Relaxed structures from a DFT study of C on Ga's site at the As core of the 90° Shockley partial in GaAs (F-43m)

They can include metastable forms and reference structures, such as a clean host or a free molecule. Learned potentials proposed many of the starting structures, and made any amorphous part.

The defect in the dipole's cell (As288CGa287, charge -2, net moment 1 μB), relaxed in r2SCAN:
576
Lattice="19.6274 -19.6999 0.0151 21.968 19.6999 -0.0305 0 0 16.0337" pbc="T T T"
Ga 22.719 -15.999 0.008
As 22.621 -13.541 0.01
Ga 18.001 -12.708 0.009
Ga 24.901 -12.68 0.006
As 10.977 -10.265 0.011
As 17.973 -10.247 0.01
As 24.871 -10.239 0.012
Ga 27.174 -9.451 0.002
Ga 20.293 -9.43 0.012
As 20.331 -6.972 0.018
As 27.181 -7.012 0.024
Ga 8.594 -6.121 0.013
Ga 15.703 -6.138 0.007
Ga 22.649 -6.147 0.019
As 8.502 -3.662 0.016
As 15.836 -3.681 0.007
As 22.824 -3.698 -0.001
Ga 31.761 -2.966 0.027
Ga 3.809 -2.871 0.006
Ga 18.201 -2.868 0.018
Ga 25.16 -2.85 0.012
As 18.525 -0.423 0.021
As 25.339 -0.413 0.041
Ga 1.118 0.412 0.011
Ga 20.85 0.419 0.018
As 21.142 2.867 0.018
As 14.354 3.009 0.003
Ga 30.565 3.562 0.029
Ga 23.483 3.689 0.019
Ga 16.639 3.754 0.014
As 23.587 6.149 0.009
As 30.592 6.067 0.001
As 16.708 6.189 0.011
Ga 25.926 6.948 0.01
Ga 32.928 6.936 -0.018
Ga 12.134 6.994 -0.013
Ga 19.004 6.991 0.006
As 12.127 9.426 -0.002
As 19.021 9.438 -0.001
As 25.951 9.416 -0.002
Ga 14.43 10.209 0.01
Ga 28.275 10.247 0
Ga 21.321 10.26 -0.008
As 14.403 12.641 0.027
As 21.279 12.715 -0.022
As 28.246 12.716 -0.014
Ga 23.583 13.535 -0.021
As 3.458 -0.418 0.073
Ga 7.909 0.397 0.06
Ga 13.878 0.626 0.283
As 32.368 -0.603 0.476
Ga 11.637 0.614 1.314
As 34.65 -0.595 1.688
Ga 12.177 -6.052 1.944
As 12.242 -3.568 1.856
Ga 35.039 -3.008 1.929
As 10.966 2.937 1.905
As 16.987 -16.819 1.998
Ga 19.285 -15.986 2.009
As 19.171 -13.532 2.01
As 26.045 -13.502 1.995
Ga 14.466 -12.749 2.006
Ga 21.475 -12.713 2.013
As 14.467 -10.263 2.005
As 21.44 -10.258 2.015
As 28.301 -10.252 2.003
Ga 30.594 -9.455 1.994
Ga 9.815 -9.4 2.02
Ga 16.801 -9.433 2.016
Ga 23.741 -9.427 2.021
As 16.843 -6.963 2.025
As 23.77 -6.977 2.024
As 30.569 -7.017 1.988
As 9.828 -6.903 2.011
Ga 19.182 -6.15 2.024
Ga 26.074 -6.162 2.027
As 5.023 -3.675 2.02
As 19.331 -3.693 2.027
As 26.168 -3.712 2.04
Ga 21.682 -2.862 2.014
Ga 28.455 -2.874 1.966
Ga 14.686 -2.806 1.99
As 21.919 -0.412 2.048
As 28.737 -0.438 2.009
Ga 24.256 0.423 2.049
Ga 39.306 0.428 1.958
As 4.238 2.871 1.998
As 17.713 2.87 2.019
As 24.634 2.862 2.022
Ga 27.036 3.604 2.004
Ga 34.145 3.563 1.975
Ga 20.021 3.694 2.025
Ga 6.49 3.756 1.963
Ga 13.208 3.829 1.982
As 27.096 6.095 2.003
As 34.1 6.069 1.978
As 13.266 6.249 2.013
As 20.128 6.152 2.013
Ga 29.439 6.917 2.018
Ga 8.702 7.018 1.956
Ga 15.573 6.991 2.015
Ga 22.441 6.977 2.012
As 15.576 9.426 2.018
As 22.472 9.437 2.001
As 29.463 9.414 2.001
Ga 17.868 10.242 2.003
Ga 24.791 10.257 1.999
As 17.827 12.688 1.989
As 24.761 12.721 1.989
Ga 20.114 13.519 1.984
Ga 27.079 13.562 1.993
As 20.005 15.97 1.966
Ga 22.284 16.808 1.971
As 21.984 19.268 1.977
Ga 32.874 -6.288 2.051
As 32.777 -3.875 2.06
Ga 7.344 -2.794 2.063
As 15.201 -0.393 2.073
Ga 4.652 0.421 2.064
Ga 17.491 0.412 2.05
As 31.705 2.767 2.073
As 7.035 -0.338 2.206
Ga 31.063 0.374 2.269
As 11.752 -0.359 3.642
Ga 35.721 0.4 3.8
Ga 11.194 -2.75 3.918
As 38.106 -0.429 3.886
Ga 9.855 3.81 3.933
Ga 18.818 16.814 3.944
As 20.442 -16.826 4.012
Ga 22.731 -15.994 4.02
As 15.674 -13.547 4.005
As 22.62 -13.542 4.017
Ga 17.995 -12.721 4.012
Ga 24.909 -12.715 4.015
As 10.981 -10.268 4.018
As 17.97 -10.26 4.015
As 24.867 -10.269 4.02
Ga 27.16 -9.459 4.012
Ga 13.302 -9.391 4.001
Ga 20.289 -9.439 4.019
As 20.33 -6.982 4.024
As 27.161 -7.028 4.027
As 13.324 -6.9 3.984
Ga 29.457 -6.26 4.019
Ga 15.681 -6.109 4.027
Ga 22.644 -6.149 4.028
Ga 8.673 -6.007 4.022
As 29.461 -3.852 3.986
As 36.188 -3.756 3.965
As 22.771 -3.697 4.033
As 15.785 -3.643 4.039
As 8.7 -3.497 4.029
Ga 3.781 -2.884 4.014
Ga 18.173 -2.852 4.031
Ga 25.085 -2.859 4.049
As 3.452 -0.426 4.017
As 25.373 -0.418 4.042
Ga 1.137 0.418 3.992
As 35.413 2.845 3.961
As 14.28 2.88 3.972
As 21.153 2.866 4.027
As 7.572 3.002 3.993
Ga 16.58 3.685 4.018
Ga 23.494 3.696 4.026
Ga 37.743 3.69 3.96
As 16.679 6.141 4.019
As 30.598 6.078 4.047
As 9.844 6.241 3.952
As 23.598 6.158 4.015
Ga 32.935 6.933 3.993
Ga 12.128 7.048 4.006
Ga 18.982 6.96 4.016
Ga 25.939 6.96 4.004
As 19.007 9.413 4.006
As 25.974 9.437 3.998
As 12.111 9.479 4.005
Ga 14.427 10.217 4.022
Ga 21.308 10.244 4.005
Ga 28.303 10.289 3.997
As 14.399 12.644 4.034
As 21.267 12.7 3.992
As 28.307 12.777 3.99
Ga 16.669 13.499 3.987
Ga 23.572 13.52 3.991
As 23.453 15.977 3.98
Ga 31.718 -3.031 4.102
As 18.49 -0.407 4.106
Ga 27.726 0.342 4.083
Ga 14.048 0.403 4.062
Ga 20.828 0.416 4.072
As 28.158 2.799 4.052
Ga 30.573 3.579 4.092
Ga 8.073 0.613 4.293
As 31.342 -0.659 4.461
Ga 10.309 0.605 5.335
As 34.868 -0.466 5.871
Ga 39.254 0.413 5.914
As 10.939 2.931 5.914
As 16.958 -16.828 6
Ga 19.267 -16 6.012
As 19.161 -13.542 6.019
As 26.044 -13.499 6.032
Ga 14.501 -12.71 6.01
Ga 21.468 -12.721 6.023
As 21.433 -10.264 6.026
As 14.483 -10.239 6.002
As 28.307 -10.247 6.014
Ga 9.817 -9.399 6.021
Ga 16.813 -9.425 6.018
Ga 23.734 -9.432 6.022
Ga 30.602 -9.447 6.036
As 16.854 -6.965 6.018
As 23.763 -6.984 6.033
As 30.59 -7.02 6.043
As 9.829 -6.905 6.024
Ga 19.189 -6.153 6.027
Ga 26.067 -6.172 6.033
Ga 12.175 -6.054 6.009
As 5 -3.707 6.008
As 19.321 -3.699 6.03
As 26.162 -3.731 6.047
As 12.234 -3.566 6.011
Ga 21.657 -2.863 6.039
Ga 28.449 -2.899 6.024
Ga 35.064 -2.93 5.976
Ga 7.306 -2.815 6.012
As 28.962 -0.532 5.98
As 21.971 -0.418 6.05
As 4.235 2.877 6.013
As 17.694 2.864 6.029
As 24.628 2.871 6.036
Ga 13.224 3.738 5.982
Ga 20.018 3.681 6.029
Ga 26.999 3.673 6.037
Ga 34.219 3.667 6.005
Ga 6.497 3.761 6.023
As 20.125 6.142 6.021
As 27.084 6.141 6.023
As 34.152 6.139 5.994
As 13.244 6.194 6.002
Ga 8.706 7.016 5.973
Ga 15.549 6.972 6.019
Ga 22.442 6.966 6.02
Ga 29.426 6.961 6.026
As 15.561 9.413 6.026
As 22.471 9.425 6.009
As 29.458 9.442 6.009
Ga 17.857 10.232 6.005
Ga 24.792 10.234 6.007
As 17.819 12.678 5.988
As 24.754 12.699 5.994
Ga 20.102 13.529 5.988
Ga 27.067 13.536 5.99
As 19.977 15.986 5.964
Ga 22.268 16.819 5.975
As 21.982 19.282 5.958
Ga 32.891 -6.268 6.059
As 32.847 -3.848 6.086
Ga 14.65 -2.78 6.07
As 6.755 -0.403 6.096
Ga 4.476 0.413 6.053
Ga 17.309 0.419 6.102
Ga 24.298 0.423 6.05
As 31.902 2.787 6.088
As 14.917 -0.328 6.215
Ga 32.593 0.389 6.228
As 10.2 -0.386 7.643
Ga 10.816 -2.775 7.916
Ga 35.942 0.38 7.872
Ga 9.871 3.781 7.933
As 20.431 -16.827 8.019
Ga 22.72 -15.996 8.025
As 15.68 -13.533 8.018
As 22.623 -13.538 8.027
Ga 17.998 -12.711 8.025
Ga 24.904 -12.673 8.024
As 10.98 -10.258 8.029
As 17.97 -10.25 8.028
As 24.877 -10.231 8.027
Ga 13.312 -9.418 8.011
Ga 20.289 -9.433 8.031
Ga 27.178 -9.422 8.017
As 20.326 -6.975 8.038
As 27.202 -6.98 8.034
As 13.357 -6.943 7.992
Ga 8.595 -6.121 8.03
Ga 15.707 -6.138 8.027
Ga 22.643 -6.149 8.039
As 36.193 -3.784 7.984
As 8.504 -3.662 8.032
As 15.844 -3.681 8.03
As 22.77 -3.696 8.049
Ga 3.805 -2.871 8.021
Ga 18.212 -2.868 8.048
Ga 25.087 -2.857 8.043
As 18.532 -0.423 8.043
As 25.413 -0.421 8.039
As 38.242 -0.437 7.957
Ga 27.796 0.349 7.983
Ga 1.115 0.413 8.029
Ga 20.86 0.413 8.044
As 28.171 2.808 8.025
As 35.445 2.821 7.991
As 7.63 2.883 8.003
As 21.15 2.863 8.039
As 14.354 3.011 8.015
Ga 30.575 3.591 8.05
Ga 23.492 3.687 8.045
Ga 37.748 3.705 7.987
Ga 16.638 3.757 8.028
As 23.59 6.146 8.031
As 30.598 6.088 8.016
As 9.838 6.216 7.971
As 16.706 6.193 8.025
Ga 25.932 6.937 8.043
Ga 32.933 6.946 7.998
Ga 12.127 7.02 8.009
Ga 19.003 6.993 8.021
As 19.018 9.441 8.012
As 25.954 9.409 8.022
As 12.11 9.459 8.029
Ga 14.42 10.219 8.034
Ga 28.276 10.246 8.02
Ga 21.319 10.261 8.008
As 21.275 12.716 7.993
As 28.247 12.715 8.004
Ga 16.67 13.479 7.992
Ga 23.581 13.534 7.995
As 23.468 15.991 7.978
Ga 18.824 16.796 7.981
Ga 29.5 -6.165 8.056
As 29.532 -3.726 8.101
Ga 31.846 -3.01 8.148
As 3.455 -0.418 8.091
Ga 7.91 0.399 8.077
As 14.387 12.651 8.057
Ga 13.877 0.628 8.298
As 32.425 -0.622 8.487
Ga 11.637 0.616 9.33
As 34.68 -0.603 9.711
As 12.242 -3.568 9.873
As 10.966 2.938 9.92
As 16.983 -16.819 10.012
Ga 19.283 -15.986 10.024
As 19.172 -13.531 10.027
As 26.046 -13.499 10.012
Ga 14.471 -12.742 10.024
Ga 21.476 -12.711 10.029
As 14.47 -10.258 10.023
As 21.443 -10.255 10.032
As 28.302 -10.245 10.017
Ga 9.815 -9.399 10.039
Ga 16.804 -9.429 10.035
Ga 23.745 -9.423 10.035
As 16.848 -6.96 10.046
As 23.778 -6.972 10.04
As 9.828 -6.903 10.029
Ga 26.083 -6.154 10.036
Ga 12.177 -6.052 9.961
Ga 19.187 -6.147 10.047
As 5.023 -3.675 10.034
As 26.191 -3.704 10.045
Ga 35.048 -3.011 10.003
Ga 14.686 -2.806 10.007
As 28.83 -0.432 10.043
Ga 39.294 0.427 9.974
As 4.239 2.873 10.015
As 17.713 2.87 10.033
As 24.646 2.855 10.049
Ga 34.15 3.578 9.99
Ga 20.021 3.696 10.039
Ga 6.491 3.759 9.98
Ga 13.207 3.83 9.993
As 27.102 6.081 10.049
As 34.107 6.08 9.994
As 20.128 6.153 10.027
As 13.266 6.25 10.023
Ga 29.442 6.915 10.044
Ga 8.703 7.023 9.971
Ga 15.573 6.993 10.03
Ga 22.441 6.977 10.03
As 15.576 9.427 10.033
As 22.472 9.438 10.016
As 29.464 9.412 10.021
Ga 17.867 10.244 10.018
Ga 24.791 10.257 10.017
As 17.825 12.69 10.003
As 24.761 12.721 10.004
Ga 20.111 13.521 9.999
Ga 27.078 13.562 10.009
As 20.001 15.973 9.977
Ga 22.282 16.81 9.982
As 21.976 19.27 9.993
Ga 30.591 -9.436 10.055
As 30.562 -6.993 10.091
Ga 32.874 -6.283 10.1
As 19.34 -3.69 10.069
Ga 21.695 -2.86 10.077
Ga 7.344 -2.794 10.077
As 15.2 -0.393 10.086
As 21.953 -0.411 10.067
Ga 4.652 0.423 10.08
Ga 17.491 0.413 10.066
Ga 24.307 0.411 10.052
As 31.723 2.801 10.079
Ga 27.05 3.585 10.085
As 32.788 -3.872 10.2
Ga 28.482 -2.858 10.157
As 7.035 -0.339 10.222
Ga 31.193 0.397 10.281
As 11.75 -0.36 11.656
Ga 35.71 0.404 11.831
Ga 11.19 -2.75 11.933
As 38.101 -0.428 11.91
Ga 9.855 3.808 11.949
As 20.441 -16.824 12.027
Ga 22.73 -15.993 12.037
As 15.678 -13.544 12.023
As 22.62 -13.541 12.034
Ga 17.999 -12.717 12.029
Ga 24.91 -12.714 12.032
As 10.981 -10.269 12.036
As 17.977 -10.255 12.033
As 24.869 -10.266 12.036
Ga 27.164 -9.468 12.028
Ga 13.302 -9.391 12.019
Ga 20.297 -9.433 12.038
As 20.344 -6.975 12.044
As 27.157 -7.035 12.042
As 13.324 -6.899 12.001
Ga 15.68 -6.107 12.045
Ga 22.662 -6.142 12.049
Ga 8.672 -6.008 12.039
As 36.224 -3.762 12.006
As 8.698 -3.498 12.045
Ga 3.783 -2.883 12.027
As 3.449 -0.425 12.032
Ga 1.133 0.419 12.007
As 14.28 2.877 11.983
As 21.15 2.87 12.043
As 35.414 2.852 11.978
As 7.572 3 12.01
Ga 16.578 3.684 12.03
Ga 23.492 3.692 12.044
Ga 37.745 3.693 11.977
As 16.68 6.139 12.031
As 9.845 6.239 11.966
As 23.598 6.156 12.031
Ga 32.937 6.931 12.01
Ga 12.134 7.03 12.024
Ga 18.982 6.96 12.029
Ga 25.938 6.962 12.03
As 19.009 9.413 12.018
As 25.973 9.439 12.018
As 12.126 9.456 12.029
Ga 14.437 10.209 12.046
Ga 21.309 10.245 12.019
Ga 28.303 10.287 12.016
As 21.27 12.701 12.005
As 28.306 12.776 12.007
Ga 16.68 13.492 12.011
Ga 23.572 13.524 12.005
As 23.455 15.979 11.991
Ga 18.842 16.818 11.968
Ga 29.421 -6.205 12.124
As 22.85 -3.694 12.085
As 15.781 -3.641 12.059
Ga 25.192 -2.85 12.083
Ga 18.167 -2.85 12.055
As 18.494 -0.404 12.118
As 25.412 -0.417 12.064
Ga 14.047 0.401 12.075
Ga 20.835 0.42 12.079
As 28.196 2.703 12.123
Ga 30.588 3.563 12.122
As 30.601 6.067 12.067
As 14.413 12.634 12.063
Ga 31.686 -2.917 12.208
Ga 27.814 0.194 12.177
Ga 8.073 0.611 12.309
As 29.353 -3.744 12.357
As 31.337 -0.56 12.45
Ga 10.308 0.604 13.351
As 34.884 -0.464 13.916
Ga 39.253 0.415 13.935
As 10.939 2.929 13.93
As 16.96 -16.824 14.018
Ga 19.27 -15.996 14.029
As 19.166 -13.536 14.036
As 26.043 -13.502 14.049
Ga 14.506 -12.705 14.027
Ga 21.474 -12.712 14.04
As 21.447 -10.251 14.043
As 28.308 -10.257 14.03
As 14.486 -10.235 14.019
Ga 9.815 -9.402 14.039
Ga 16.817 -9.422 14.034
Ga 23.753 -9.413 14.039
As 16.858 -6.961 14.034
As 9.826 -6.907 14.041
Ga 12.172 -6.055 14.025
Ga 19.193 -6.149 14.043
As 5 -3.706 14.024
As 19.331 -3.696 14.044
As 12.228 -3.566 14.027
Ga 35.095 -2.921 14.003
Ga 7.305 -2.815 14.028
As 4.234 2.876 14.029
As 17.69 2.866 14.044
Ga 13.228 3.725 13.997
Ga 20.012 3.684 14.042
Ga 34.234 3.676 14.027
Ga 6.497 3.758 14.039
As 20.122 6.145 14.036
As 27.086 6.123 14.038
As 34.158 6.145 14.012
As 13.252 6.175 14.016
Ga 29.426 6.95 14.043
Ga 8.708 7.006 13.989
Ga 15.554 6.961 14.035
Ga 22.439 6.967 14.034
As 15.574 9.401 14.043
As 22.47 9.427 14.023
As 29.457 9.434 14.027
Ga 17.867 10.225 14.022
Ga 24.788 10.242 14.021
As 17.834 12.67 14.006
As 24.752 12.704 14.009
Ga 20.113 13.528 14.005
Ga 27.067 13.538 14.006
As 20 15.985 13.983
Ga 22.284 16.821 13.993
As 21.983 19.283 13.976
Ga 30.611 -9.481 14.051
As 30.61 -7.056 14.059
As 23.796 -6.952 14.052
Ga 32.9 -6.262 14.075
Ga 26.119 -6.15 14.053
As 32.877 -3.836 14.095
As 26.44 -3.676 14.078
C 28.415 -3.02 14.086
Ga 21.673 -2.863 14.051
Ga 14.64 -2.779 14.085
As 28.867 -0.997 14.115
As 6.754 -0.404 14.111
As 21.964 -0.417 14.059
Ga 4.476 0.412 14.068
Ga 17.308 0.421 14.114
Ga 24.287 0.421 14.051
As 31.925 2.798 14.113
As 24.627 2.867 14.05
Ga 27.008 3.649 14.051
As 14.916 -0.327 14.229
Ga 32.605 0.398 14.227
As 10.199 -0.386 15.66
As 29.388 -3.696 15.812
Ga 10.813 -2.775 15.933
Ga 27.712 0.236 15.945
Ga 35.952 0.387 15.907
As 20.431 -16.828 16.037
As 15.683 -13.531 16.036
Ga 13.309 -9.422 16.028
As 13.354 -6.945 16.008
Ga 29.456 -6.181 16.001
As 36.229 -3.791 15.989
As 38.248 -0.438 15.982
As 28.168 2.725 16.007
As 35.453 2.824 16.014
As 7.628 2.88 16.02
Ga 37.755 3.708 16.008
Ga 9.87 3.776 15.951
As 9.839 6.21 15.988
Ga 16.685 13.472 16.005
As 23.472 15.992 15.999
Ga 18.85 16.797 15.996
